Relaxed structures from a DFT study of these cases:
- the reaction [CH2O3S]H* + RuO4 → [CH2O3S]ORuO2(OH)* at a full inhibitor layer of methanesulfonic acid (bound by MeSO3H + OH* → CH3SO3* + H2O; 0.7 per nm²) on methylated amorphous SiO2 (a model of SiOCH), with 2.8 Si-CH3 and 1.4 OH per nm²
- the reaction C-H* + RuO4 → C-(RuO4·H)* at a full inhibitor layer of methanesulfonic acid (bound by MeSO3H + OH* → CH3SO3* + H2O; 0.7 per nm²) on methylated amorphous SiO2 (a model of SiOCH), with 2.8 Si-CH3 and 1.4 OH per nm²
- RuO4 adsorbed on a full inhibitor layer of methanesulfonic acid (bound by MeSO3H + OH* → CH3SO3* + H2O; 0.7 per nm²) on methylated amorphous SiO2 (a model of SiOCH), with 2.8 Si-CH3 and 1.4 OH per nm²

They can include metastable forms and reference structures, such as a clean host or a free molecule. Learned potentials proposed many of the starting structures, and made any amorphous part.

A slab (C5H22O62RuSSi29), relaxed in r2SCAN+rVV10 with the first 34 atoms held:
120
Lattice="12.0481 0 0 -0.1842 12.0409 0 0 0 25" pbc="T T F"
H 6.495 8.504 6
H 1.397 2.37 6.221
H 5.891 4.253 6.189
H 11.44 11.547 6.235
O 0.269 11.591 6.618
O 0.771 2.226 6.933
O 8.161 3.645 7.092
H 10.633 4.226 7.212
Si 6.606 3.958 7.436
Si 6.571 8.685 7.449
Si 0.771 0.764 7.654
O 7.192 10.182 7.744
H 2.94 4.14 7.884
Si 9.444 3.98 8.027
O 5.941 2.668 8.148
O 7.549 7.546 8.092
O 5.076 8.57 8.086
O 2.237 0.405 8.21
O 6.488 5.182 8.481
O 9.145 0.083 8.704
O 11.695 0.874 8.784
O 9.067 5.368 8.81
O 3.884 10.753 8.875
O 9.703 2.679 8.951
Si 7.654 6.183 8.968
Si 7.948 10.878 9.001
Si 3.326 0.06 9.347
Si 10.2 1.178 9.301
Si 4.285 9.267 9.312
O 8.806 9.659 9.647
O 2.968 8.441 9.835
O 6.863 11.426 10.101
O 5.329 9.28 10.562
O 2.308 11.819 10.685
Si 3.018 4.308 9.328
O 3.035 5.902 9.465
O 4.474 1.162 9.662
Si 5.366 2.514 9.671
O 4.377 3.74 9.992
O 1.789 3.631 10.143
O 7.305 6.464 10.517
Si 2.855 7.024 10.583
O 6.531 2.629 10.815
O 10.333 1.095 10.903
Si 9.199 9.479 11.212
O 1.416 6.774 11.291
O 11.718 3.291 11.541
O 10.682 10.019 11.471
O 4.133 7.042 11.594
Si 1.29 3.331 11.654
O 9.015 7.968 11.72
Si 7.094 11.472 11.716
Si 10.465 2.35 11.915
O 9.038 3.164 11.858
Si 4.968 8.411 11.924
Si 7.579 2.417 12.038
Si 7.67 7.092 11.956
Si 1.997 0.299 12.124
O 7.94 0.852 12.057
O 8.183 10.36 12.096
O 1.942 1.93 12.171
O 0.312 11.825 12.326
O 6.407 7.973 12.519
O 1.705 4.566 12.656
Si 1.175 6.12 12.764
Si 11.442 10.59 12.773
O 5.869 11.277 12.75
O 3.974 9.271 12.865
O 7.995 5.969 13.043
O 0.283 9.345 13.277
O 2.728 11.645 13.269
O 10.765 1.816 13.401
O 11.721 6.12 13.374
O 7.102 2.765 13.548
H 9.21 3.908 13.732
O 1.953 7.18 13.736
O 4.153 2.623 13.851
O 10.415 11.229 13.876
Si 3.353 10.301 13.955
Si 1.145 8.476 14.345
Si 10.301 0.686 14.447
Si 5.968 11.257 14.42
O 9.185 4.291 14.619
Si 8.51 5.782 14.582
H 7.031 9.116 14.727
H 8.27 10.365 14.746
O 8.779 0.993 14.828
O 6.233 0.742 14.934
Si 7.393 1.871 14.92
O 9.722 6.82 14.945
O 2.258 9.521 14.878
O 1.675 2.405 15.037
Si 11.31 6.481 14.952
O 4.52 10.747 14.95
C 7.259 10.128 15.065
Ru 3.273 2.889 15.258
H 6.236 5.494 15.448
O 0.079 7.855 15.385
O 3.329 4.527 15.654
C 7.12 6.059 15.747
H 6.855 7.119 15.745
O 11.274 0.951 15.758
H 11.477 4.161 15.757
H 0.878 5.119 16.143
C 11.834 5.136 16.088
H 7.237 10.144 16.158
O 3.945 1.986 16.51
C 7.303 2.768 16.513
H 6.438 3.428 16.576
H 0.802 10.999 16.56
H 8.204 3.342 16.715
H 7.381 5.788 16.771
O 10.075 11.168 17.037
H 11.461 5.313 17.099
S 11.153 0.239 17.177
H 1.43 0.52 17.326
H 7.194 2.008 17.29
C 0.577 11.703 17.357
O 10.896 1.253 18.146
H 0.632 11.212 18.327

A slab (C5H22O62RuSSi29), relaxed in r2SCAN+rVV10 with the first 34 atoms held:
120
Lattice="12.0481 0 0 -0.1842 12.0409 0 0 0 25" pbc="T T F"
H 6.495 8.504 6
H 1.397 2.37 6.221
H 5.891 4.253 6.189
H 11.44 11.547 6.235
O 0.269 11.591 6.618
O 0.771 2.226 6.933
O 8.161 3.645 7.092
H 10.633 4.226 7.212
Si 6.606 3.958 7.436
Si 6.571 8.685 7.449
Si 0.771 0.764 7.654
O 7.192 10.182 7.744
H 2.94 4.14 7.884
Si 9.444 3.98 8.027
O 5.941 2.668 8.148
O 7.549 7.546 8.092
O 5.076 8.57 8.086
O 2.237 0.405 8.21
O 6.488 5.182 8.481
O 9.145 0.083 8.704
O 11.695 0.874 8.784
O 9.067 5.368 8.81
O 3.884 10.753 8.875
O 9.703 2.679 8.951
Si 7.654 6.183 8.968
Si 7.948 10.878 9.001
Si 3.326 0.06 9.347
Si 10.2 1.178 9.301
Si 4.285 9.267 9.312
O 8.806 9.659 9.647
O 2.968 8.441 9.835
O 6.863 11.426 10.101
O 5.329 9.28 10.562
O 2.308 11.819 10.685
Si 3.008 4.299 9.331
O 3.004 5.893 9.467
O 4.476 1.163 9.66
Si 5.363 2.517 9.667
O 4.376 3.744 9.989
O 1.791 3.604 10.151
O 7.31 6.461 10.519
Si 2.852 7.024 10.581
O 6.539 2.641 10.801
O 10.322 1.087 10.905
Si 9.199 9.48 11.215
O 1.414 6.798 11.3
O 10.677 10.023 11.487
O 11.734 3.251 11.569
O 4.142 7.027 11.577
Si 1.309 3.313 11.674
O 9.014 7.968 11.726
Si 7.088 11.467 11.714
Si 10.473 2.325 11.935
O 9.047 3.15 11.882
Si 4.968 8.399 11.919
O 7.924 0.852 12.05
Si 7.574 2.418 12.029
Si 7.67 7.09 11.957
Si 2.005 0.299 12.131
O 8.183 10.362 12.101
O 1.987 1.932 12.206
O 0.303 11.849 12.283
O 6.41 7.971 12.517
O 1.698 4.574 12.645
O 5.863 11.262 12.747
Si 1.166 6.117 12.758
Si 11.464 10.61 12.765
O 3.97 9.239 12.867
O 7.988 5.962 13.045
O 0.332 9.373 13.247
O 2.75 11.589 13.215
O 10.755 1.793 13.43
O 11.703 6.129 13.353
O 7.06 2.764 13.529
H 9.228 3.89 13.684
O 1.936 7.161 13.758
Si 3.346 10.279 13.946
O 10.45 11.217 13.912
Si 1.14 8.479 14.331
Si 5.942 11.255 14.413
Si 10.258 0.665 14.461
O 9.206 4.257 14.578
Si 8.521 5.742 14.571
H 8.242 10.331 14.718
O 8.715 0.948 14.768
H 6.975 9.111 14.788
O 6.179 0.742 14.921
Si 7.348 1.858 14.89
Si 11.306 6.488 14.933
O 9.713 6.796 14.949
O 2.269 9.49 14.896
O 4.51 10.721 14.949
O 1.187 0.575 15.112
C 7.236 10.131 15.077
O 0.024 7.9 15.346
H 6.263 5.451 15.491
O 4.651 7.806 15.457
C 7.166 5.989 15.78
H 6.933 7.056 15.805
H 11.388 4.213 15.863
O 10.961 0.869 15.951
H 0.901 5.036 15.998
C 11.867 5.168 16.077
H 7.229 10.19 16.169
S 0.443 0.679 16.334
H 11.847 10.409 16.441
C 7.294 2.737 16.494
H 6.401 3.355 16.588
H 8.176 3.346 16.674
H 7.455 5.687 16.787
O 2.434 7.134 16.951
Ru 3.978 7.805 17.001
H 11.653 5.44 17.113
C 0.224 11.144 17.123
O 0.763 1.686 17.289
H 7.239 1.964 17.264
H 1.259 10.89 17.353
O 3.916 9.37 17.612
O 4.963 6.87 17.996
H 11.681 11.225 18.033

A slab (C5H22O62RuSSi29), relaxed in r2SCAN+rVV10 with the first 34 atoms held:
120
Lattice="12.0481 0 0 -0.1842 12.0409 0 0 0 25" pbc="T T F"
H 6.495 8.504 6
H 1.397 2.37 6.221
H 5.891 4.253 6.189
H 11.44 11.547 6.235
O 0.269 11.591 6.618
O 0.771 2.226 6.933
O 8.161 3.645 7.092
H 10.633 4.226 7.212
Si 6.606 3.958 7.436
Si 6.571 8.685 7.449
Si 0.771 0.764 7.654
O 7.192 10.182 7.744
H 2.94 4.14 7.884
Si 9.444 3.98 8.027
O 5.941 2.668 8.148
O 7.549 7.546 8.092
O 5.076 8.57 8.086
O 2.237 0.405 8.21
O 6.488 5.182 8.481
O 9.145 0.083 8.704
O 11.695 0.874 8.784
O 9.067 5.368 8.81
O 3.884 10.753 8.875
O 9.703 2.679 8.951
Si 7.654 6.183 8.968
Si 7.948 10.878 9.001
Si 3.326 0.06 9.347
Si 10.2 1.178 9.301
Si 4.285 9.267 9.312
O 8.806 9.659 9.647
O 2.968 8.441 9.835
O 6.863 11.426 10.101
O 5.329 9.28 10.562
O 2.308 11.819 10.685
Si 3.01 4.299 9.333
O 2.991 5.893 9.488
O 4.472 1.165 9.664
Si 5.367 2.517 9.672
O 4.382 3.749 9.988
O 1.798 3.589 10.146
O 7.304 6.469 10.516
Si 2.842 7.03 10.595
O 6.533 2.631 10.819
O 10.334 1.093 10.902
Si 9.21 9.478 11.208
O 1.407 6.811 11.325
O 10.697 10.017 11.458
O 11.735 3.274 11.56
O 4.134 7.039 11.591
Si 1.309 3.321 11.67
O 9.02 7.968 11.722
Si 7.101 11.468 11.715
Si 10.471 2.343 11.919
O 9.044 3.161 11.867
Si 4.966 8.411 11.923
Si 7.581 2.415 12.043
Si 7.67 7.097 11.954
Si 2.014 0.298 12.131
O 7.942 0.85 12.055
O 8.2 10.364 12.094
O 1.978 1.93 12.207
O 0.324 11.829 12.34
O 6.409 7.979 12.519
O 1.721 4.582 12.634
Si 1.177 6.12 12.786
Si 11.456 10.583 12.762
O 5.883 11.258 12.755
O 3.966 9.262 12.865
O 7.99 5.966 13.036
O 0.301 9.337 13.26
O 2.752 11.639 13.266
O 10.761 1.793 13.399
O 11.729 6.098 13.418
O 7.098 2.749 13.554
H 9.229 3.913 13.723
O 1.953 7.169 13.775
O 10.412 11.199 13.87
Si 3.361 10.296 13.964
Si 10.299 0.663 14.44
Si 1.149 8.483 14.351
Si 5.983 11.235 14.424
O 9.213 4.303 14.607
Si 8.509 5.781 14.573
O 3.968 2.698 14.749
H 8.28 10.317 14.671
O 8.781 0.971 14.826
H 7.027 9.092 14.818
O 6.236 0.717 14.945
Si 7.389 1.852 14.927
O 9.703 6.845 14.937
O 2.26 9.524 14.886
O 1.241 2.772 14.959
Si 11.293 6.503 14.977
O 4.545 10.705 14.953
C 7.289 10.12 15.071
O 0.054 7.895 15.385
H 6.261 5.397 15.456
O 11.311 0.865 15.724
C 7.113 6.018 15.74
H 6.791 7.061 15.719
Ru 2.662 2.363 15.758
H 11.382 4.243 15.957
O 2.652 0.722 16.137
C 11.767 5.229 16.211
H 7.325 10.211 16.16
H 0.807 5.172 16.296
C 7.302 2.745 16.519
H 6.368 3.299 16.618
H 11.219 10.232 16.591
H 8.141 3.417 16.678
H 7.391 5.78 16.767
H 0.788 10.998 16.792
O 2.806 3.286 17.156
H 11.384 5.508 17.195
C 11.832 10.895 17.2
S 11.265 0.449 17.256
H 7.328 1.979 17.299
O 9.898 0.32 17.656
O 0.088 1.366 17.921
H 11.873 10.535 18.226

A slab (C5H22O58SSi29), relaxed in r2SCAN+rVV10 with the first 34 atoms held:
115
Lattice="12.0481 0 0 -0.1842 12.0409 0 0 0 25" pbc="T T F"
H 6.495 8.504 6
H 1.397 2.37 6.221
H 5.891 4.253 6.189
H 11.44 11.547 6.235
O 0.269 11.591 6.618
O 0.771 2.226 6.933
O 8.161 3.645 7.092
H 10.633 4.226 7.212
Si 6.606 3.958 7.436
Si 6.571 8.685 7.449
Si 0.771 0.764 7.654
O 7.192 10.182 7.744
H 2.94 4.14 7.884
Si 9.444 3.98 8.027
O 5.941 2.668 8.148
O 7.549 7.546 8.092
O 5.076 8.57 8.086
O 2.237 0.405 8.21
O 6.488 5.182 8.481
O 9.145 0.083 8.704
O 11.695 0.874 8.784
O 9.067 5.368 8.81
O 3.884 10.753 8.875
O 9.703 2.679 8.951
Si 7.654 6.183 8.968
Si 7.948 10.878 9.001
Si 3.326 0.06 9.347
Si 10.2 1.178 9.301
Si 4.285 9.267 9.312
O 8.806 9.659 9.647
O 2.968 8.441 9.835
O 6.863 11.426 10.101
O 5.329 9.28 10.562
O 2.308 11.819 10.685
Si 3.009 4.296 9.331
O 3.003 5.892 9.465
O 4.476 1.163 9.66
Si 5.364 2.516 9.667
O 4.38 3.745 9.99
O 1.797 3.595 10.152
O 7.312 6.46 10.518
Si 2.852 7.022 10.579
O 6.542 2.638 10.798
O 10.325 1.091 10.906
Si 9.203 9.485 11.215
O 1.413 6.792 11.296
O 10.678 10.033 11.495
O 11.736 3.254 11.566
O 4.146 7.024 11.571
Si 1.312 3.306 11.675
O 9.024 7.971 11.719
Si 7.088 11.468 11.715
Si 10.472 2.332 11.934
O 9.045 3.153 11.884
Si 4.974 8.394 11.918
Si 7.574 2.418 12.028
Si 7.682 7.091 11.953
Si 2.016 0.287 12.14
O 7.927 0.852 12.054
O 8.181 10.36 12.1
O 1.982 1.923 12.215
O 0.319 11.827 12.312
O 6.417 7.964 12.515
O 1.702 4.57 12.645
O 5.862 11.265 12.746
Si 1.168 6.113 12.756
Si 11.456 10.604 12.789
O 3.989 9.219 12.889
O 8.012 5.966 13.039
O 2.778 11.581 13.213
O 0.278 9.347 13.297
O 10.76 1.803 13.431
O 11.709 6.117 13.364
O 7.048 2.769 13.522
H 9.2 3.896 13.722
O 1.941 7.16 13.747
O 10.429 11.231 13.916
Si 3.357 10.268 13.96
Si 1.146 8.466 14.35
Si 5.947 11.255 14.413
Si 10.251 0.683 14.465
O 9.169 4.27 14.614
Si 8.51 5.769 14.579
H 8.262 10.367 14.705
O 8.713 0.983 14.781
H 7.019 9.127 14.757
O 6.175 0.744 14.92
Si 7.332 1.873 14.891
Si 11.315 6.463 14.947
O 2.269 9.487 14.891
O 9.724 6.797 14.966
O 4.527 10.701 14.96
C 7.261 10.147 15.062
O 1.182 0.414 15.165
H 6.233 5.483 15.443
O 0.07 7.846 15.39
C 7.115 6.052 15.739
H 6.85 7.111 15.73
H 11.404 4.159 15.801
O 10.964 0.889 15.949
H 0.887 5.009 16.049
C 11.848 5.115 16.074
H 7.253 10.187 16.155
S 0.415 0.565 16.368
H 11.635 10.338 16.422
C 7.244 2.769 16.486
H 6.349 3.388 16.545
H 8.12 3.38 16.678
H 7.376 5.787 16.764
H 11.568 5.341 17.105
C 0.035 11.03 17.133
O 0.791 1.53 17.346
H 7.166 2.009 17.267
H 1.033 10.692 17.409
H 11.457 11.15 18.014

A slab (C5H22O58SSi29), relaxed in r2SCAN+rVV10 with the first 34 atoms held:
115
Lattice="12.0481 0 0 -0.1842 12.0409 0 0 0 25" pbc="T T F"
H 6.495 8.504 6
H 1.397 2.37 6.221
H 5.891 4.253 6.189
H 11.44 11.547 6.235
O 0.269 11.591 6.618
O 0.771 2.226 6.933
O 8.161 3.645 7.092
H 10.633 4.226 7.212
Si 6.606 3.958 7.436
Si 6.571 8.685 7.449
Si 0.771 0.764 7.654
O 7.192 10.182 7.744
H 2.94 4.14 7.884
Si 9.444 3.98 8.027
O 5.941 2.668 8.148
O 7.549 7.546 8.092
O 5.076 8.57 8.086
O 2.237 0.405 8.21
O 6.488 5.182 8.481
O 9.145 0.083 8.704
O 11.695 0.874 8.784
O 9.067 5.368 8.81
O 3.884 10.753 8.875
O 9.703 2.679 8.951
Si 7.654 6.183 8.968
Si 7.948 10.878 9.001
Si 3.326 0.06 9.347
Si 10.2 1.178 9.301
Si 4.285 9.267 9.312
O 8.806 9.659 9.647
O 2.968 8.441 9.835
O 6.863 11.426 10.101
O 5.329 9.28 10.562
O 2.308 11.819 10.685
Si 3.014 4.298 9.33
O 3.005 5.892 9.471
O 4.473 1.165 9.664
Si 5.367 2.516 9.669
O 4.383 3.747 9.989
O 1.802 3.592 10.148
O 7.308 6.464 10.517
Si 2.849 7.024 10.583
O 6.54 2.637 10.805
O 10.327 1.087 10.904
Si 9.202 9.48 11.211
O 1.41 6.794 11.297
O 11.729 3.266 11.542
O 10.686 10.019 11.474
O 4.138 7.032 11.581
Si 1.302 3.314 11.665
O 9.017 7.97 11.721
Si 7.092 11.467 11.716
Si 10.473 2.334 11.924
O 9.045 3.151 11.884
Si 4.969 8.402 11.919
Si 7.574 2.417 12.038
Si 7.673 7.092 11.955
Si 2.007 0.292 12.133
O 7.927 0.852 12.052
O 8.189 10.363 12.096
O 1.963 1.925 12.214
O 0.317 11.823 12.331
O 6.409 7.969 12.517
O 1.695 4.572 12.64
O 5.869 11.259 12.749
Si 1.165 6.117 12.759
Si 11.448 10.587 12.774
O 3.972 9.248 12.866
O 8.001 5.967 13.04
O 0.287 9.341 13.28
O 2.735 11.616 13.264
O 10.791 1.797 13.406
O 11.709 6.124 13.366
O 7.061 2.766 13.535
H 9.212 3.901 13.71
O 1.945 7.161 13.749
O 10.419 11.215 13.89
Si 3.357 10.28 13.958
Si 1.147 8.467 14.346
Si 10.285 0.678 14.446
Si 5.967 11.247 14.42
O 9.19 4.277 14.6
Si 8.51 5.766 14.578
H 8.272 10.362 14.719
O 8.756 0.999 14.765
H 7.034 9.113 14.764
O 6.209 0.736 14.922
Si 7.365 1.866 14.903
Si 11.307 6.474 14.948
O 2.263 9.502 14.883
O 9.717 6.805 14.958
O 4.529 10.713 14.951
C 7.27 10.134 15.07
O 0.065 7.859 15.383
H 6.254 5.416 15.453
C 7.114 6.022 15.74
H 6.811 7.071 15.711
O 11.224 0.912 15.787
H 11.441 4.166 15.789
H 0.889 5.07 16.084
C 11.846 5.134 16.081
H 7.27 10.182 16.161
H 11.714 10.268 16.408
C 7.293 2.739 16.508
H 6.367 3.301 16.623
H 8.141 3.396 16.677
H 7.382 5.785 16.769
H 0.959 11.412 16.925
H 11.531 5.341 17.105
S 11.027 0.249 17.226
C -0.017 10.991 17.157
H 7.305 1.958 17.273
O 9.529 11.72 17.278
H -0.008 10.526 18.141
O 11.434 1.225 18.18

A slab (C5H22O62RuSSi29), relaxed in r2SCAN+rVV10 with the first 34 atoms held:
120
Lattice="12.0481 0 0 -0.1842 12.0409 0 0 0 25" pbc="T T F"
H 6.495 8.504 6
H 1.397 2.37 6.221
H 5.891 4.253 6.189
H 11.44 11.547 6.235
O 0.269 11.591 6.618
O 0.771 2.226 6.933
O 8.161 3.645 7.092
H 10.633 4.226 7.212
Si 6.606 3.958 7.436
Si 6.571 8.685 7.449
Si 0.771 0.764 7.654
O 7.192 10.182 7.744
H 2.94 4.14 7.884
Si 9.444 3.98 8.027
O 5.941 2.668 8.148
O 7.549 7.546 8.092
O 5.076 8.57 8.086
O 2.237 0.405 8.21
O 6.488 5.182 8.481
O 9.145 0.083 8.704
O 11.695 0.874 8.784
O 9.067 5.368 8.81
O 3.884 10.753 8.875
O 9.703 2.679 8.951
Si 7.654 6.183 8.968
Si 7.948 10.878 9.001
Si 3.326 0.06 9.347
Si 10.2 1.178 9.301
Si 4.285 9.267 9.312
O 8.806 9.659 9.647
O 2.968 8.441 9.835
O 6.863 11.426 10.101
O 5.329 9.28 10.562
O 2.308 11.819 10.685
Si 3.009 4.293 9.329
O 2.996 5.888 9.466
O 4.477 1.163 9.66
Si 5.364 2.517 9.669
O 4.381 3.748 9.988
O 1.797 3.578 10.136
O 7.305 6.462 10.518
Si 2.842 7.021 10.576
O 6.54 2.638 10.806
O 10.329 1.091 10.905
Si 9.197 9.489 11.216
O 1.405 6.793 11.295
O 10.67 10.038 11.497
O 11.737 3.262 11.558
O 4.137 7.027 11.57
Si 1.314 3.306 11.663
O 9.012 7.975 11.722
Si 7.086 11.473 11.715
Si 10.479 2.334 11.931
O 9.048 3.154 11.889
Si 7.672 7.094 11.949
Si 4.963 8.395 11.914
O 7.937 0.852 12.044
Si 7.576 2.415 12.035
Si 2.02 0.288 12.141
O 8.167 10.354 12.102
O 1.973 1.92 12.207
O 0.332 11.805 12.319
O 6.399 7.948 12.531
O 1.721 4.572 12.613
Si 1.195 6.11 12.763
Si 11.453 10.595 12.794
O 5.864 11.286 12.754
O 3.999 9.225 12.898
O 8.016 5.973 13.038
O 2.799 11.595 13.206
O 0.243 9.321 13.309
O 10.772 1.803 13.424
O 11.75 6.087 13.409
O 7.068 2.761 13.536
H 9.19 3.858 13.692
O 1.96 7.192 13.721
O 10.436 11.231 13.922
Si 3.362 10.281 13.963
Si 1.156 8.472 14.35
Si 5.949 11.268 14.421
Si 10.268 0.686 14.463
Si 8.587 5.759 14.539
O 9.218 4.261 14.572
H 7.07 9.144 14.649
O 8.727 0.972 14.767
H 8.271 10.412 14.778
O 6.191 0.749 14.947
Si 7.354 1.871 14.908
O 2.246 9.53 14.877
Si 11.366 6.448 14.986
O 9.768 6.793 14.972
H 5.281 7.565 14.998
O 4.53 10.713 14.964
O 1.2 0.528 15.121
O 3.181 5.047 15.129
C 7.257 10.14 15.055
O 6.077 5.307 15.407
O 0.119 7.83 15.419
O 4.554 7.49 15.638
C 7.209 6.087 15.761
H 7.03 7.171 15.762
O 10.979 0.902 15.945
H 11.348 4.168 15.898
H 0.87 4.944 16.109
C 11.839 5.108 16.144
Ru 4.366 5.688 16.128
H 7.18 10.088 16.144
S 0.454 0.669 16.338
C 7.341 2.731 16.525
H 11.785 10.417 16.459
H 6.419 3.287 16.682
H 8.191 3.393 16.66
H 7.519 5.838 16.786
C 0.174 11.144 17.142
H 11.579 5.375 17.171
O 0.8 1.676 17.284
H 7.394 1.945 17.283
H 1.194 10.859 17.392
O 4.518 5.451 17.779
H 11.618 11.254 18.04

A slab (C5H22O62RuSSi29), relaxed in r2SCAN+rVV10 with the first 34 atoms held:
120
Lattice="12.0481 0 0 -0.1842 12.0409 0 0 0 25" pbc="T T F"
H 6.495 8.504 6
H 1.397 2.37 6.221
H 5.891 4.253 6.189
H 11.44 11.547 6.236
O 0.269 11.591 6.618
O 0.771 2.226 6.933
O 8.161 3.645 7.092
H 10.633 4.226 7.212
Si 6.606 3.958 7.436
Si 6.571 8.685 7.449
Si 0.771 0.764 7.654
O 7.192 10.182 7.744
H 2.94 4.14 7.884
Si 9.444 3.98 8.027
O 5.941 2.668 8.148
O 7.549 7.546 8.092
O 5.076 8.57 8.086
O 2.237 0.405 8.21
O 6.488 5.182 8.481
O 9.145 0.083 8.704
O 11.695 0.874 8.784
O 9.067 5.368 8.81
O 3.884 10.753 8.875
O 9.703 2.679 8.951
Si 7.654 6.183 8.968
Si 7.948 10.878 9.001
Si 3.326 0.06 9.347
Si 10.2 1.178 9.301
Si 4.285 9.267 9.312
O 8.806 9.659 9.647
O 2.968 8.441 9.835
O 6.863 11.426 10.101
O 5.329 9.28 10.562
O 2.308 11.819 10.685
Si 3.014 4.296 9.329
O 3.011 5.891 9.463
O 4.473 1.163 9.66
Si 5.364 2.515 9.666
O 4.382 3.745 9.99
O 1.801 3.588 10.144
O 7.312 6.461 10.518
Si 2.852 7.021 10.575
O 6.539 2.629 10.798
O 10.326 1.091 10.904
Si 9.199 9.488 11.217
O 1.407 6.785 11.28
O 11.733 3.262 11.547
O 10.673 10.041 11.506
O 4.139 7.028 11.575
Si 1.308 3.305 11.663
O 9.021 7.974 11.718
Si 7.087 11.471 11.716
Si 10.465 2.346 11.916
O 9.037 3.161 11.869
Si 4.97 8.398 11.918
Si 7.572 2.417 12.03
Si 7.679 7.092 11.953
Si 2.016 0.286 12.14
O 7.934 0.853 12.058
O 8.177 10.361 12.103
O 1.971 1.921 12.213
O 0.321 11.828 12.34
O 6.413 7.964 12.513
O 1.702 4.564 12.633
Si 1.166 6.106 12.741
O 5.861 11.272 12.746
Si 11.449 10.605 12.802
O 3.984 9.235 12.878
O 8.014 5.971 13.039
O 2.759 11.592 13.237
O 0.264 9.346 13.318
O 10.752 1.819 13.411
O 11.71 6.111 13.353
O 7.05 2.773 13.521
H 9.185 3.903 13.73
O 1.948 7.153 13.722
O 10.435 11.251 13.933
Si 3.357 10.271 13.966
Si 1.157 8.449 14.341
Si 5.951 11.258 14.416
Si 10.246 0.709 14.453
O 9.159 4.278 14.621
Si 8.508 5.781 14.584
H 7.092 9.146 14.639
O 8.724 1.021 14.808
O 6.186 0.746 14.918
Si 7.324 1.892 14.905
Si 11.319 6.448 14.939
O 2.276 9.469 14.882
H 8.277 10.428 14.851
O 9.734 6.799 14.96
O 4.53 10.704 14.958
C 7.254 10.138 15.065
H 6.229 5.528 15.441
O 0.091 7.819 15.387
O 1.306 0.188 15.623
C 7.114 6.092 15.735
H 6.861 7.154 15.705
H 11.427 4.133 15.752
O 11.048 0.991 15.882
H 0.89 5.01 16.052
C 11.849 5.09 16.055
H 7.126 10.066 16.149
H 11.688 10.054 16.085
C 7.19 2.81 16.479
H 6.294 3.431 16.494
S 0.232 0.303 16.56
H 8.058 3.427 16.69
H 7.364 5.843 16.767
C 11.437 10.688 16.936
H 11.54 5.291 17.084
O 10.054 10.66 17.066
H 7.09 2.063 17.268
O 0.43 0.998 17.802
H -0.058 10.351 17.819
O 8.047 0.064 18.287
Ru 9.061 10.988 18.648
H 11.311 0.202 18.982
O 8.87 9.492 19.373
O 10.405 11.91 19.556

A slab (C5H22O62RuSSi29), relaxed in r2SCAN+rVV10 with the first 34 atoms held:
120
Lattice="12.0481 0 0 -0.1842 12.0409 0 0 0 25" pbc="T T F"
H 6.495 8.504 6
H 1.397 2.37 6.221
H 5.891 4.253 6.189
H 11.44 11.547 6.236
O 0.269 11.591 6.618
O 0.771 2.226 6.933
O 8.161 3.645 7.092
H 10.633 4.226 7.212
Si 6.606 3.958 7.436
Si 6.571 8.685 7.449
Si 0.771 0.764 7.654
O 7.192 10.182 7.744
H 2.94 4.14 7.884
Si 9.444 3.98 8.027
O 5.941 2.668 8.148
O 7.549 7.546 8.092
O 5.076 8.57 8.086
O 2.237 0.405 8.21
O 6.488 5.182 8.481
O 9.145 0.083 8.704
O 11.695 0.874 8.784
O 9.067 5.368 8.81
O 3.884 10.753 8.875
O 9.703 2.679 8.951
Si 7.654 6.183 8.968
Si 7.948 10.878 9.001
Si 3.326 0.06 9.347
Si 10.2 1.178 9.301
Si 4.285 9.267 9.312
O 8.806 9.659 9.647
O 2.968 8.441 9.835
O 6.863 11.426 10.101
O 5.329 9.28 10.562
O 2.308 11.819 10.685
Si 3.012 4.296 9.33
O 3.005 5.89 9.467
O 4.473 1.164 9.66
Si 5.363 2.516 9.666
O 4.381 3.747 9.989
O 1.801 3.586 10.145
O 7.313 6.462 10.518
Si 2.85 7.022 10.579
O 6.538 2.634 10.797
O 10.324 1.09 10.904
Si 9.203 9.487 11.216
O 1.407 6.788 11.287
O 11.733 3.259 11.548
O 10.679 10.034 11.504
O 4.14 7.029 11.575
Si 1.308 3.303 11.665
O 9.021 7.974 11.72
Si 7.088 11.472 11.715
Si 10.464 2.344 11.916
O 9.038 3.162 11.868
Si 4.971 8.399 11.919
Si 7.571 2.421 12.029
Si 7.678 7.093 11.954
Si 2.016 0.284 12.141
O 7.929 0.856 12.056
O 8.184 10.367 12.099
O 1.971 1.919 12.216
O 0.319 11.829 12.338
O 6.414 7.967 12.514
O 1.698 4.564 12.634
Si 1.162 6.106 12.746
O 5.863 11.269 12.745
Si 11.452 10.602 12.8
O 3.985 9.236 12.877
O 8.011 5.971 13.04
O 2.757 11.588 13.238
O 0.272 9.349 13.319
O 10.75 1.815 13.411
O 11.706 6.11 13.357
O 7.051 2.779 13.521
H 9.193 3.905 13.721
O 1.941 7.149 13.734
O 10.425 11.243 13.925
Si 3.358 10.268 13.968
Si 1.156 8.452 14.349
Si 10.24 0.702 14.447
Si 5.951 11.262 14.414
O 9.167 4.277 14.613
Si 8.507 5.776 14.583
H 8.271 10.385 14.731
O 8.717 1.011 14.796
H 7.032 9.138 14.755
O 6.177 0.753 14.909
Si 7.324 1.891 14.9
Si 11.314 6.452 14.942
O 2.288 9.456 14.887
O 9.728 6.8 14.962
O 4.532 10.705 14.957
C 7.264 10.157 15.068
H 6.23 5.506 15.443
O 0.08 7.828 15.389
O 1.041 12.037 15.589
C 7.116 6.067 15.742
H 6.859 7.129 15.733
H 11.411 4.144 15.78
O 11.041 0.971 15.879
H 0.887 5.01 16.049
C 11.846 5.101 16.065
H 11.376 10.031 16.15
H 7.244 10.191 16.16
C 7.216 2.789 16.487
H 6.318 3.405 16.535
S 0.195 0.228 16.553
H 8.088 3.404 16.689
H 7.371 5.8 16.767
C 11.298 10.686 17.022
H 11.553 5.318 17.095
H 7.139 2.032 17.271
O 9.947 10.809 17.327
O 0.485 0.961 17.753
H -0.126 10.293 17.831
O 8.298 0.432 18.846
Ru 9.196 11.205 19.025
H 11.581 0.186 19.102
O 8.913 9.72 19.744
O 10.749 11.923 19.771
